Relaxed structures from a DFT study of an adatom of P on free-standing monolayer 2H-WS2

They can include metastable forms and reference structures, such as a clean host or a free molecule. Learned potentials proposed many of the starting structures, and made any amorphous part.

A slab (PS72W36, charge -1), relaxed in rev-vdW-DF2:
109
Lattice="19.0394 0 0 -9.5197 16.4886 0 0 0 19" pbc="T T F"
S 3.172 1.831 6.948
S 12.694 1.831 6.948
S 0.002 1.852 6.915
S 15.864 1.852 6.915
S 7.933 10.078 6.948
S 6.33 12.813 6.915
S 9.536 12.813 6.915
S -7.915 15.565 6.915
S 4.742 15.565 6.915
S 7.933 15.573 6.936
S 6.347 1.831 6.957
S 9.519 1.831 6.957
S -1.587 4.584 6.953
S 1.586 4.587 6.951
S 4.759 4.582 6.957
S 7.933 4.58 6.959
S 11.107 4.582 6.957
S 14.28 4.587 6.951
S -3.172 7.332 6.961
S -0.001 7.332 6.961
S 3.171 7.33 6.96
S 6.345 7.328 6.957
S 9.521 7.328 6.957
S 12.695 7.33 6.96
S -4.756 10.076 6.961
S -1.587 10.076 6.965
S 1.583 10.076 6.961
S 4.754 10.073 6.951
S 11.112 10.073 6.951
S -6.343 12.823 6.953
S -3.171 12.822 6.961
S -0.002 12.822 6.961
S 3.17 12.823 6.953
S -4.754 15.569 6.951
S -1.587 15.57 6.96
S 1.581 15.569 6.951
W 0.025 0.014 8.477
W 6.345 -0.001 8.532
W 9.522 -0.001 8.532
W 15.842 0.014 8.478
W 1.576 2.748 8.515
W 4.758 2.747 8.528
W 7.933 2.747 8.533
W 11.109 2.747 8.528
W 14.29 2.748 8.516
W 17.453 2.732 8.509
W -3.174 5.496 8.53
W 0.001 5.496 8.53
W 3.171 5.495 8.532
W 6.346 5.497 8.533
W 9.521 5.497 8.533
W 12.695 5.495 8.532
W -4.758 8.245 8.537
W -1.587 8.244 8.539
W 1.585 8.245 8.537
W 4.76 8.246 8.532
W 7.933 8.247 8.528
W 11.106 8.246 8.532
W -6.347 10.992 8.53
W -3.174 10.993 8.539
W 0 10.993 8.539
W 3.173 10.992 8.53
W 6.341 11.001 8.516
W 9.525 11.001 8.515
W -4.759 13.741 8.53
W -1.587 13.739 8.537
W 1.586 13.741 8.53
W 4.773 13.748 8.509
W 7.933 13.712 8.478
W 11.093 13.749 8.509
W -6.351 16.48 8.516
W 3.178 16.48 8.516
S -0.005 1.807 10.088
S 3.162 1.826 10.092
S 6.342 1.832 10.106
S 9.524 1.832 10.106
S 12.704 1.826 10.092
S 15.872 1.807 10.088
S -1.587 4.561 10.095
S 1.583 4.571 10.102
S 4.757 4.577 10.106
S 7.933 4.58 10.107
S 11.109 4.577 10.106
S 14.284 4.571 10.102
S -3.173 7.324 10.112
S 0 7.324 10.112
S 3.175 7.327 10.108
S 6.348 7.332 10.106
S 9.518 7.332 10.106
S 12.692 7.328 10.108
S -4.763 10.079 10.112
S -1.587 10.076 10.114
S 1.59 10.079 10.112
S 4.765 10.084 10.102
S 7.933 10.089 10.092
S 11.101 10.084 10.102
S -6.363 12.834 10.095
S -3.177 12.826 10.112
S 0.004 12.826 10.112
S 3.19 12.834 10.095
S 6.366 12.842 10.088
S 9.501 12.842 10.088
S -7.957 15.581 10.088
S -4.77 15.574 10.102
S -1.587 15.574 10.108
S 1.596 15.574 10.103
S 4.784 15.58 10.088
S 7.933 15.573 10.105
P 7.934 15.573 12.085
